Relaxed structures from a DFT study of Ti at the Σ3 (110) twist grain boundary in bcc Mo

They can include metastable forms and reference structures, such as a clean host or a free molecule. Learned potentials proposed many of the starting structures, and made any amorphous part.

A periodic cell (Mo155Ti), relaxed in r2SCAN with the first 24 atoms held:
156
Lattice="7.7178 5.4573 0 -7.7178 5.4573 0 -1.2939 -1.0299 29.1011" pbc="T T T"
Mo -3.859 4.106 0.008
Mo 3.859 4.106 0.008
Mo -3.859 6.834 0.008
Mo 3.859 6.834 0.008
Mo -1.278 2.285 0.075
Mo 1.276 3.164 0.08
Mo -1.278 5.014 0.075
Mo 6.44 5.014 0.075
Mo -6.442 5.892 0.08
Mo 1.276 5.893 0.08
Mo -1.278 7.742 0.075
Mo 1.276 8.621 0.08
Mo -3.873 1.317 26.81
Mo 1.288 2.204 26.816
Mo -3.873 4.046 26.81
Mo 3.845 4.046 26.81
Mo -6.43 4.932 26.816
Mo 1.288 4.933 26.816
Mo -3.873 6.774 26.81
Mo 1.288 7.661 26.816
Mo -1.293 0.379 26.88
Mo -1.293 3.108 26.88
Mo -1.293 5.836 26.88
Mo -1.293 8.565 26.88
Mo 0 1.367 2.287
Mo 2.574 2.282 2.271
Mo -2.575 3.186 2.274
Mo 0 4.096 2.285
Mo -5.144 5.011 2.274
Mo 2.574 5.011 2.273
Mo -2.575 5.915 2.272
Mo 5.144 5.915 2.272
Mo -0.001 6.824 2.288
Mo 2.574 7.74 2.272
Mo -2.575 8.643 2.275
Mo -0.001 9.552 2.285
Mo -1.289 2.287 4.501
Mo 1.286 3.191 4.501
Mo -3.86 4.103 4.495
Mo 3.858 4.103 4.492
Mo -1.289 5.015 4.503
Mo 6.429 5.016 4.503
Mo -6.432 5.918 4.497
Mo 1.286 5.919 4.499
Mo -3.861 6.831 4.497
Mo 3.857 6.831 4.497
Mo -1.289 7.744 4.501
Mo 1.286 8.648 4.501
Mo -0.002 1.382 6.734
Mo 2.573 2.289 6.726
Mo -2.578 3.199 6.729
Mo -0.003 4.109 6.73
Mo -5.144 5.019 6.734
Mo 2.57 5.017 6.736
Mo -2.577 5.928 6.729
Mo 5.139 5.928 6.727
Mo -0.003 6.838 6.73
Mo 2.573 7.747 6.729
Mo -2.579 8.656 6.731
Mo -0.003 9.567 6.729
Mo -1.294 2.296 8.956
Mo 1.281 3.205 8.967
Mo -3.864 4.112 8.96
Mo 3.852 4.112 8.964
Mo -1.292 5.026 8.957
Mo 6.426 5.027 8.96
Mo -6.432 5.935 8.957
Mo 1.285 5.935 8.952
Mo -3.862 6.842 8.972
Mo 3.855 6.845 8.965
Mo -1.289 7.758 8.957
Mo 1.282 8.659 8.957
Mo -0.007 1.393 11.177
Mo 2.566 2.303 11.189
Mo -2.576 3.214 11.201
Mo 0.001 4.12 11.159
Mo -5.152 5.03 11.186
Mo 2.567 5.032 11.187
Mo -2.585 5.939 11.174
Mo 5.133 5.933 11.184
Mo -0.012 6.846 11.184
Mo 2.568 7.761 11.177
Mo -2.582 8.669 11.186
Mo -0.002 9.587 11.168
Mo -1.284 2.329 13.38
Mo 1.258 3.215 13.393
Mo -3.888 4.095 13.445
Ti -1.286 5.099 13.387
Mo 6.436 5.066 13.377
Mo -6.448 5.936 13.389
Mo 1.282 5.944 13.384
Mo -3.864 6.816 13.447
Mo 3.844 6.816 13.448
Mo -1.284 7.823 13.376
Mo 1.273 8.667 13.385
Mo 3.848 4.094 13.451
Mo -0.003 1.298 15.685
Mo -2.587 2.181 15.739
Mo 0.005 4.029 15.697
Mo -2.593 4.894 15.75
Mo 5.134 4.911 15.738
Mo -0.003 6.741 15.679
Mo -2.58 7.627 15.734
Mo -0.004 9.482 15.687
Mo -5.153 3.059 15.75
Mo 2.581 3.065 15.754
Mo -5.145 5.799 15.753
Mo 2.579 5.789 15.757
Mo -1.289 0.363 17.943
Mo 1.281 2.19 17.945
Mo -1.285 3.086 17.949
Mo -3.855 4.003 17.942
Mo -6.437 4.92 17.943
Mo 1.282 4.916 17.949
Mo -1.287 5.823 17.946
Mo 1.281 7.646 17.94
Mo -1.288 8.55 17.94
Mo 3.859 3.997 17.953
Mo -3.86 6.731 17.952
Mo 3.857 6.729 17.953
Mo -0.004 1.281 20.161
Mo -2.574 2.197 20.163
Mo -5.152 3.097 20.166
Mo 2.569 3.097 20.166
Mo -0.004 4.011 20.161
Mo -2.574 4.923 20.166
Mo 5.145 4.923 20.166
Mo -5.149 5.825 20.163
Mo 2.569 5.826 20.163
Mo -0.006 6.738 20.159
Mo -2.573 7.652 20.167
Mo -0.005 9.468 20.158
Mo -1.291 0.379 22.4
Mo -3.862 1.29 22.397
Mo 1.279 2.193 22.395
Mo -1.29 3.106 22.401
Mo -3.861 4.02 22.395
Mo 3.856 4.019 22.395
Mo -6.439 4.924 22.396
Mo 1.278 4.923 22.396
Mo -1.289 5.836 22.401
Mo -3.862 6.747 22.395
Mo 1.28 7.653 22.394
Mo -1.29 8.564 22.401
Mo -0.007 1.297 24.618
Mo -2.576 2.199 24.618
Mo -5.153 3.114 24.606
Mo 2.565 3.115 24.606
Mo -7.725 4.026 24.617
Mo -0.007 4.026 24.617
Mo -2.577 4.928 24.618
Mo 5.142 4.928 24.618
Mo -5.153 5.843 24.607
Mo 2.566 5.844 24.605
Mo -0.008 6.754 24.618
Mo -2.576 7.657 24.618

A periodic cell (Mo155Ti), relaxed in r2SCAN with the first 24 atoms held:
156
Lattice="7.7178 5.4573 0 -7.7178 5.4573 0 -1.2939 -1.0299 29.1011" pbc="T T T"
Mo -3.859 4.106 0.008
Mo 3.859 4.106 0.008
Mo -3.859 6.834 0.008
Mo 3.859 6.834 0.008
Mo -1.278 2.285 0.075
Mo 1.276 3.164 0.08
Mo -1.278 5.014 0.075
Mo 6.44 5.014 0.075
Mo -6.442 5.892 0.08
Mo 1.276 5.893 0.08
Mo -1.278 7.742 0.075
Mo 1.276 8.621 0.08
Mo -3.873 1.317 26.81
Mo 1.288 2.204 26.816
Mo -3.873 4.046 26.81
Mo 3.845 4.046 26.81
Mo -6.43 4.932 26.816
Mo 1.288 4.933 26.816
Mo -3.873 6.774 26.81
Mo 1.288 7.661 26.816
Mo -1.293 0.379 26.88
Mo -1.293 3.108 26.88
Mo -1.293 5.836 26.88
Mo -1.293 8.565 26.88
Mo 0 1.369 2.287
Mo 2.574 2.284 2.272
Mo -2.575 3.188 2.273
Mo -0.001 4.098 2.286
Mo -5.144 5.012 2.272
Mo 2.574 5.013 2.272
Mo -2.575 5.917 2.272
Mo 5.143 5.917 2.273
Mo -0.001 6.826 2.286
Mo 2.573 7.742 2.272
Mo -2.575 8.645 2.273
Mo -0.001 9.555 2.286
Mo -1.29 2.291 4.502
Mo 1.286 3.195 4.5
Mo -3.861 4.107 4.495
Mo 3.857 4.106 4.495
Mo -1.289 5.019 4.502
Mo 6.428 5.019 4.501
Mo -6.432 5.924 4.5
Mo 1.286 5.923 4.5
Mo -3.861 6.835 4.495
Mo 3.857 6.834 4.496
Mo -1.29 7.748 4.501
Mo 1.286 8.651 4.501
Mo -0.003 1.385 6.73
Mo 2.571 2.294 6.732
Mo -2.578 3.204 6.729
Mo -0.004 4.115 6.728
Mo -5.145 5.022 6.732
Mo 2.571 5.022 6.732
Mo -2.579 5.934 6.728
Mo 5.138 5.933 6.727
Mo -0.004 6.843 6.73
Mo 2.572 7.751 6.731
Mo -2.579 8.663 6.728
Mo -0.004 9.572 6.73
Mo -1.294 2.306 8.958
Mo 1.282 3.207 8.961
Mo -3.866 4.122 8.964
Mo 3.854 4.122 8.962
Mo -1.292 5.034 8.96
Mo 6.427 5.035 8.961
Mo -6.436 5.938 8.959
Mo 1.283 5.937 8.958
Mo 3.854 6.85 8.965
Mo -3.864 6.85 8.962
Mo -1.291 7.763 8.958
Mo 1.283 8.666 8.958
Mo -0.002 1.4 11.186
Mo 2.569 2.316 11.181
Mo -2.581 3.216 11.19
Mo -0.007 4.132 11.175
Mo -5.15 5.037 11.184
Mo 2.565 5.039 11.188
Mo -2.581 5.945 11.181
Mo 5.136 5.942 11.187
Mo -0.004 6.863 11.175
Mo 2.566 7.768 11.189
Mo -2.581 8.672 11.184
Mo -0.006 9.586 11.177
Mo -1.296 2.349 13.381
Mo 1.266 3.216 13.391
Mo 3.85 4.102 13.445
Mo -1.282 5.077 13.375
Mo 6.431 5.068 13.379
Mo 1.271 5.944 13.393
Mo -6.457 5.962 13.38
Mo -3.859 6.83 13.434
Mo 3.851 6.832 13.443
Mo -1.28 7.801 13.38
Mo 1.276 8.684 13.395
Mo -3.867 4.115 13.452
Mo -0.038 1.299 15.688
Mo -2.593 2.173 15.743
Mo -0.022 4.032 15.685
Mo -2.583 4.896 15.744
Mo 5.123 4.904 15.738
Ti -5.155 5.751 15.745
Mo -0.018 6.754 15.683
Mo -2.608 7.626 15.735
Mo -0.011 9.49 15.686
Mo -5.154 3.028 15.758
Mo 2.565 3.066 15.751
Mo 2.566 5.785 15.754
Mo -1.3 0.361 17.945
Mo 1.274 2.178 17.929
Mo -3.876 4.002 17.944
Mo 1.266 4.916 17.946
Mo -1.298 5.816 17.944
Mo 1.271 7.638 17.945
Mo -1.299 8.545 17.942
Mo -1.297 3.087 17.953
Mo 3.846 3.998 17.951
Mo -6.452 4.911 17.957
Mo -3.865 6.728 17.969
Mo 3.851 6.717 17.958
Mo -0.014 1.282 20.164
Mo -2.582 2.192 20.167
Mo -5.154 3.091 20.166
Mo 2.557 3.096 20.167
Mo -0.012 4.006 20.159
Mo -2.579 4.914 20.173
Mo 5.139 4.915 20.168
Mo -5.158 5.823 20.167
Mo 2.56 5.821 20.165
Mo -0.015 6.738 20.16
Mo -2.584 7.645 20.157
Mo -0.011 9.465 20.151
Mo -1.294 0.374 22.398
Mo -3.867 1.287 22.396
Mo 1.273 2.192 22.395
Mo -1.295 3.103 22.404
Mo -3.868 4.016 22.395
Mo 3.851 4.015 22.391
Mo -6.443 4.92 22.395
Mo 1.272 4.921 22.396
Mo -1.298 5.833 22.396
Mo -3.868 6.745 22.395
Mo 1.272 7.65 22.393
Mo -1.295 8.562 22.406
Mo -0.01 1.295 24.619
Mo -2.579 2.197 24.617
Mo -5.156 3.113 24.608
Mo 2.562 3.113 24.608
Mo -7.728 4.024 24.617
Mo -0.011 4.025 24.617
Mo -2.579 4.927 24.619
Mo 5.138 4.927 24.621
Mo -5.156 5.842 24.605
Mo 2.562 5.841 24.605
Mo -0.009 6.752 24.621
Mo -2.579 7.656 24.617

A periodic cell (Mo155Ti), relaxed in r2SCAN with the first 24 atoms held:
156
Lattice="7.7178 5.4573 0 -7.7178 5.4573 0 -1.2939 -1.0299 29.1011" pbc="T T T"
Mo -3.859 4.106 0.008
Mo 3.859 4.106 0.008
Mo -3.859 6.834 0.008
Mo 3.859 6.834 0.008
Mo -1.278 2.285 0.075
Mo 1.276 3.164 0.08
Mo -1.278 5.014 0.075
Mo 6.44 5.014 0.075
Mo -6.442 5.892 0.08
Mo 1.276 5.893 0.08
Mo -1.278 7.742 0.075
Mo 1.276 8.621 0.08
Mo -3.873 1.317 26.81
Mo 1.288 2.204 26.816
Mo -3.873 4.046 26.81
Mo 3.845 4.046 26.81
Mo -6.43 4.932 26.816
Mo 1.288 4.933 26.816
Mo -3.873 6.774 26.81
Mo 1.288 7.661 26.816
Mo -1.293 0.379 26.88
Mo -1.293 3.108 26.88
Mo -1.293 5.836 26.88
Mo -1.293 8.565 26.88
Mo 0.002 1.355 2.285
Mo 2.577 2.27 2.274
Mo -2.571 3.173 2.271
Mo 0.002 4.084 2.287
Mo -5.14 4.998 2.273
Mo 2.576 4.998 2.272
Mo -2.571 5.902 2.273
Mo 5.146 5.903 2.273
Mo 0.003 6.813 2.285
Mo 2.578 7.727 2.274
Mo -2.571 8.631 2.272
Mo 0.003 9.541 2.287
Mo -1.284 2.263 4.502
Mo 1.292 3.167 4.5
Mo -3.854 4.08 4.496
Mo 3.864 4.081 4.497
Mo -1.283 4.993 4.498
Mo 6.435 4.993 4.5
Mo -6.425 5.896 4.502
Mo 1.292 5.896 4.502
Mo -3.855 6.809 4.494
Mo 3.863 6.809 4.492
Mo -1.284 7.72 4.502
Mo 1.292 8.624 4.5
Mo 0.006 1.346 6.73
Mo 2.582 2.255 6.731
Mo -2.57 3.165 6.726
Mo 0.006 4.072 6.734
Mo -5.138 4.983 6.731
Mo 2.582 4.984 6.729
Mo -2.571 5.893 6.732
Mo 5.15 5.894 6.734
Mo 0.006 6.802 6.729
Mo 2.582 7.712 6.733
Mo -2.57 8.622 6.727
Mo 0.006 9.531 6.729
Mo -1.279 2.25 8.967
Mo 1.297 3.159 8.956
Mo -3.853 4.07 8.972
Mo 3.866 4.068 8.965
Mo -1.283 4.978 8.958
Mo 6.435 4.977 8.952
Mo -6.423 5.886 8.956
Mo 1.295 5.885 8.959
Mo -3.851 6.801 8.96
Mo 3.868 6.8 8.965
Mo -1.28 7.711 8.958
Mo 1.292 8.611 8.957
Mo 0.003 1.339 11.159
Mo 2.58 2.242 11.2
Mo -2.564 3.151 11.189
Mo 0.01 4.066 11.176
Mo -5.13 4.973 11.174
Mo 2.587 4.979 11.184
Mo -2.564 5.88 11.185
Mo 5.152 5.878 11.188
Mo 0.005 6.786 11.168
Mo 2.584 7.701 11.186
Mo -2.566 8.607 11.178
Mo 0.014 9.526 11.184
Mo -1.252 2.246 13.387
Mo 1.288 3.141 13.38
Mo -1.265 4.984 13.383
Mo 6.441 4.975 13.379
Ti -6.428 5.834 13.381
Mo 1.286 5.858 13.379
Mo -3.827 6.79 13.449
Mo -1.269 7.708 13.379
Mo 1.287 8.562 13.375
Mo -3.851 4.067 13.451
Mo 3.876 4.067 13.452
Mo 3.872 6.79 13.456
Mo -0.009 1.326 15.694
Mo -2.585 2.249 15.75
Mo -5.139 3.147 15.744
Mo 2.584 3.135 15.746
Mo 0.001 4.055 15.681
Mo -2.576 4.975 15.748
Mo 2.58 5.865 15.747
Mo 0.002 6.785 15.683
Mo -2.568 7.713 15.747
Mo 0.001 9.525 15.672
Mo 5.135 4.981 15.754
Mo -5.126 5.881 15.761
Mo -1.285 0.412 17.949
Mo 1.282 2.244 17.949
Mo -1.284 3.139 17.945
Mo -6.435 4.965 17.946
Mo 1.286 4.966 17.942
Mo -1.284 5.867 17.943
Mo -3.862 6.779 17.945
Mo 1.284 7.695 17.94
Mo -1.286 8.597 17.941
Mo -3.859 4.051 17.953
Mo 3.861 4.054 17.955
Mo 3.858 6.785 17.955
Mo -0.004 1.32 20.161
Mo -2.572 2.232 20.167
Mo -5.15 3.135 20.166
Mo 2.57 3.132 20.163
Mo -0.003 4.049 20.161
Mo -2.573 4.962 20.164
Mo 5.146 4.96 20.164
Mo -5.148 5.864 20.166
Mo 2.569 5.863 20.166
Mo -0.003 6.776 20.158
Mo -2.57 7.69 20.167
Mo -0.001 9.507 20.159
Mo -1.289 0.402 22.402
Mo -3.861 1.316 22.396
Mo 1.28 2.219 22.394
Mo -1.289 3.132 22.402
Mo -3.862 4.045 22.396
Mo 3.857 4.045 22.397
Mo -6.439 4.947 22.394
Mo 1.28 4.948 22.393
Mo -1.289 5.86 22.403
Mo -3.861 6.772 22.396
Mo 1.279 7.676 22.394
Mo -1.29 8.588 22.401
Mo -0.007 1.309 24.617
Mo -2.576 2.213 24.617
Mo -5.152 3.128 24.607
Mo 2.566 3.128 24.607
Mo -7.724 4.038 24.618
Mo -0.007 4.038 24.617
Mo -2.575 4.942 24.618
Mo 5.142 4.941 24.617
Mo -5.151 5.857 24.607
Mo 2.566 5.857 24.607
Mo -0.007 6.767 24.617
Mo -2.575 7.671 24.617

A periodic cell (Mo155Ti), relaxed in r2SCAN with the first 24 atoms held:
156
Lattice="7.7178 5.4573 0 -7.7178 5.4573 0 -1.2939 -1.0299 29.1011" pbc="T T T"
Mo -3.859 4.106 0.008
Mo 3.859 4.106 0.008
Mo -3.859 6.834 0.008
Mo 3.859 6.834 0.008
Mo -1.278 2.285 0.075
Mo 1.276 3.164 0.08
Mo -1.278 5.014 0.075
Mo 6.44 5.014 0.075
Mo -6.442 5.892 0.08
Mo 1.276 5.893 0.08
Mo -1.278 7.742 0.075
Mo 1.276 8.621 0.08
Mo -3.873 1.317 26.81
Mo 1.288 2.204 26.816
Mo -3.873 4.046 26.81
Mo 3.845 4.046 26.81
Mo -6.43 4.932 26.816
Mo 1.288 4.933 26.816
Mo -3.873 6.774 26.81
Mo 1.288 7.661 26.816
Mo -1.293 0.379 26.88
Mo -1.293 3.108 26.88
Mo -1.293 5.836 26.88
Mo -1.293 8.565 26.88
Mo 0 1.364 2.285
Mo 2.574 2.279 2.274
Mo -2.575 3.182 2.269
Mo -0.001 4.093 2.287
Mo -5.143 5.007 2.272
Mo 2.574 5.007 2.272
Mo -2.574 5.911 2.273
Mo 5.144 5.912 2.273
Mo 0 6.822 2.283
Mo 2.574 7.736 2.274
Mo -2.574 8.64 2.272
Mo -0.001 9.549 2.287
Mo -1.287 2.282 4.503
Mo 1.287 3.184 4.5
Mo -3.86 4.098 4.497
Mo 3.858 4.097 4.495
Mo -1.289 5.009 4.497
Mo 6.429 5.009 4.5
Mo -6.431 5.912 4.5
Mo 1.287 5.912 4.502
Mo -3.861 6.825 4.496
Mo 3.858 6.826 4.495
Mo -1.29 7.736 4.503
Mo 1.286 8.64 4.499
Mo -0.003 1.367 6.726
Mo 2.573 2.279 6.729
Mo -2.576 3.193 6.731
Mo -0.001 4.099 6.737
Mo -5.147 5.005 6.729
Mo 2.575 5.01 6.729
Mo -2.58 5.92 6.737
Mo 5.14 5.919 6.728
Mo -0.004 6.825 6.731
Mo 2.573 7.737 6.731
Mo -2.577 8.651 6.726
Mo -0.003 9.556 6.73
Mo 1.277 3.19 8.944
Mo -3.856 6.828 8.949
Mo -1.293 2.286 8.958
Mo -3.863 4.098 8.965
Mo 3.854 4.098 8.971
Mo -1.29 5.013 8.963
Mo 6.426 5.014 8.952
Mo -6.432 5.922 8.967
Mo 1.285 5.921 8.959
Mo 3.858 6.834 8.962
Mo -1.29 7.742 8.957
Mo 1.281 8.644 8.957
Mo -0.018 1.372 11.171
Ti 2.569 2.293 11.183
Mo -2.578 3.191 11.187
Mo 0.005 4.099 11.174
Mo -5.148 5.008 11.186
Mo 2.568 5.028 11.182
Mo -2.588 5.926 11.184
Mo 5.146 5.923 11.187
Mo -0.006 6.834 11.175
Mo 2.57 7.745 11.186
Mo -2.567 8.655 11.182
Mo -0.012 9.556 11.176
Mo -1.279 2.309 13.381
Mo 1.27 3.185 13.397
Mo -3.862 4.085 13.45
Mo 3.849 4.074 13.441
Mo -1.281 5.037 13.378
Mo 6.438 5.037 13.388
Mo -6.438 5.92 13.377
Mo 1.273 5.914 13.383
Mo 3.857 6.815 13.449
Mo -1.281 7.765 13.383
Mo 1.272 8.639 13.387
Mo -3.854 6.813 13.463
Mo -0.008 1.308 15.686
Mo -2.587 2.207 15.743
Mo -0.003 4.036 15.671
Mo -2.586 4.936 15.741
Mo 5.127 4.933 15.742
Mo 2.573 5.821 15.749
Mo -0.004 6.768 15.68
Mo -2.584 7.662 15.746
Mo -0.006 9.496 15.682
Mo -5.143 3.094 15.753
Mo 2.577 3.089 15.756
Mo -5.148 5.82 15.756
Mo -1.292 0.38 17.942
Mo 1.276 2.208 17.942
Mo -1.292 3.11 17.942
Mo -6.44 4.935 17.944
Mo 1.278 4.935 17.942
Mo -1.289 5.836 17.941
Mo 1.278 7.663 17.942
Mo -1.291 8.567 17.942
Mo -3.863 4.018 17.954
Mo 3.854 4.019 17.952
Mo -3.864 6.746 17.955
Mo 3.854 6.747 17.954
Mo -0.008 1.295 20.159
Mo -2.576 2.207 20.166
Mo -5.153 3.11 20.165
Mo 2.565 3.11 20.165
Mo -0.007 4.023 20.159
Mo -2.576 4.936 20.166
Mo 5.142 4.936 20.166
Mo -5.153 5.839 20.165
Mo 2.565 5.839 20.165
Mo -0.008 6.752 20.159
Mo -2.576 7.664 20.166
Mo -0.008 9.481 20.159
Mo -1.292 0.386 22.401
Mo -3.864 1.299 22.395
Mo 1.276 2.203 22.395
Mo -1.292 3.115 22.401
Mo -3.864 4.028 22.395
Mo 3.854 4.028 22.395
Mo -6.441 4.931 22.395
Mo 1.277 4.932 22.394
Mo -1.292 5.844 22.401
Mo -3.864 6.757 22.395
Mo 1.276 7.66 22.395
Mo -1.292 8.572 22.401
Mo -0.008 1.301 24.618
Mo -2.577 2.204 24.617
Mo -5.153 3.119 24.606
Mo 2.565 3.12 24.606
Mo -7.726 4.03 24.617
Mo -0.008 4.03 24.617
Mo -2.577 4.933 24.618
Mo 5.141 4.933 24.618
Mo -5.153 5.848 24.607
Mo 2.564 5.848 24.606
Mo -0.009 6.758 24.617
Mo -2.577 7.662 24.617

A periodic cell (Mo155Ti), relaxed in r2SCAN with the first 24 atoms held:
156
Lattice="7.7178 5.4573 0 -7.7178 5.4573 0 -1.2939 -1.0299 29.1011" pbc="T T T"
Mo -3.859 4.106 0.008
Mo 3.859 4.106 0.008
Mo -3.859 6.834 0.008
Mo 3.859 6.834 0.008
Mo -1.278 2.285 0.075
Mo 1.276 3.164 0.08
Mo -1.278 5.014 0.075
Mo 6.44 5.014 0.075
Mo -6.442 5.892 0.08
Mo 1.276 5.893 0.08
Mo -1.278 7.742 0.075
Mo 1.276 8.621 0.08
Mo -3.873 1.317 26.81
Mo 1.288 2.204 26.816
Mo -3.873 4.046 26.81
Mo 3.845 4.046 26.81
Mo -6.43 4.932 26.816
Mo 1.288 4.933 26.816
Mo -3.873 6.774 26.81
Mo 1.288 7.661 26.816
Mo -1.293 0.379 26.88
Mo -1.293 3.108 26.88
Mo -1.293 5.836 26.88
Mo -1.293 8.565 26.88
Mo 0 1.363 2.286
Mo 2.575 2.278 2.273
Mo -2.574 3.181 2.272
Mo 0 4.092 2.286
Mo -5.143 5.007 2.273
Mo 2.575 5.007 2.272
Mo -2.574 5.91 2.273
Mo 5.144 5.91 2.273
Mo 0 6.82 2.286
Mo 2.575 7.735 2.273
Mo -2.574 8.639 2.272
Mo 0 9.549 2.286
Mo -1.288 2.279 4.501
Mo 1.287 3.182 4.5
Mo -3.859 4.095 4.496
Mo 3.859 4.095 4.495
Mo -1.288 5.007 4.501
Mo 6.43 5.007 4.501
Mo -6.431 5.911 4.5
Mo 1.287 5.911 4.5
Mo -3.859 6.824 4.495
Mo 3.859 6.824 4.496
Mo -1.288 7.736 4.501
Mo 1.287 8.64 4.5
Mo -0.001 1.368 6.73
Mo 2.574 2.276 6.731
Mo -2.577 3.188 6.729
Mo -0.001 4.096 6.73
Mo -5.143 5.005 6.731
Mo 2.574 5.005 6.731
Mo -2.577 5.917 6.729
Mo 5.141 5.917 6.729
Mo -0.001 6.825 6.73
Mo 2.574 7.734 6.731
Mo -2.577 8.645 6.729
Mo -0.001 9.554 6.73
Mo -1.29 2.282 8.96
Mo 1.286 3.186 8.958
Mo -3.861 4.098 8.964
Mo 3.857 4.098 8.964
Mo -1.289 5.011 8.96
Mo 6.428 5.01 8.959
Mo -6.432 5.915 8.958
Mo 1.286 5.915 8.959
Mo -3.861 6.826 8.964
Mo 3.857 6.826 8.964
Mo -1.29 7.739 8.959
Mo 1.286 8.643 8.958
Mo -0.002 1.372 11.173
Mo 2.571 2.282 11.187
Mo -2.576 3.187 11.188
Mo -0.003 4.101 11.175
Mo -5.147 5.01 11.188
Mo 2.571 5.01 11.188
Mo -2.578 5.913 11.188
Mo 5.141 5.915 11.187
Mo -0.002 6.831 11.173
Mo 2.573 7.741 11.189
Mo -2.577 8.644 11.186
Mo -0.002 9.559 11.173
Mo -1.279 2.302 13.382
Mo 1.272 3.179 13.386
Mo 3.857 4.082 13.449
Mo -1.276 5.034 13.377
Mo 6.44 5.03 13.378
Mo -6.442 5.905 13.385
Mo 1.279 5.906 13.383
Mo -3.863 6.812 13.445
Mo -1.282 7.761 13.376
Mo 1.276 8.632 13.388
Mo -3.857 4.084 13.46
Mo 3.859 6.81 13.452
Mo -0.003 1.31 15.682
Mo -2.586 2.207 15.746
Mo 2.575 3.096 15.743
Mo -0.01 4.051 15.691
Mo -2.59 4.936 15.735
Mo 5.13 4.938 15.742
Mo -5.143 5.823 15.75
Mo 2.575 5.826 15.748
Mo 0.004 6.769 15.669
Mo -0.005 9.497 15.681
Mo -5.143 3.096 15.753
Mo -2.58 7.658 15.752
Mo -1.289 0.382 17.944
Mo 1.284 2.205 17.942
Mo -1.292 3.098 17.948
Mo -6.439 4.937 17.942
Mo 1.291 4.93 17.946
Ti -1.291 5.834 17.946
Mo 1.269 7.659 17.945
Mo -1.29 8.576 17.944
Mo -3.853 4.028 17.954
Mo 3.847 4.028 17.952
Mo -3.878 6.756 17.956
Mo 3.853 6.75 17.953
Mo -0.004 1.293 20.162
Mo -2.575 2.206 20.166
Mo -5.152 3.113 20.162
Mo 2.565 3.112 20.172
Mo -0.009 4.03 20.153
Mo -2.583 4.938 20.18
Mo 5.139 4.94 20.168
Mo -5.154 5.841 20.166
Mo 2.566 5.841 20.167
Mo 0.001 6.756 20.174
Mo -2.573 7.662 20.158
Mo -0.008 9.485 20.159
Mo -1.292 0.387 22.401
Mo -3.865 1.303 22.394
Mo 1.277 2.204 22.396
Mo -1.29 3.115 22.403
Mo -3.862 4.029 22.388
Mo 3.854 4.029 22.396
Mo -6.439 4.93 22.394
Mo 1.278 4.929 22.398
Mo -1.292 5.845 22.402
Mo -3.865 6.762 22.399
Mo 1.275 7.661 22.387
Mo -1.294 8.576 22.402
Mo -0.008 1.301 24.618
Mo -2.577 2.207 24.616
Mo -5.153 3.12 24.611
Mo 2.565 3.12 24.609
Mo -7.726 4.029 24.616
Mo -0.009 4.03 24.618
Mo -2.576 4.934 24.618
Mo 5.141 4.934 24.618
Mo -5.151 5.847 24.604
Mo 2.563 5.85 24.604
Mo -0.009 6.759 24.617
Mo -2.577 7.663 24.618
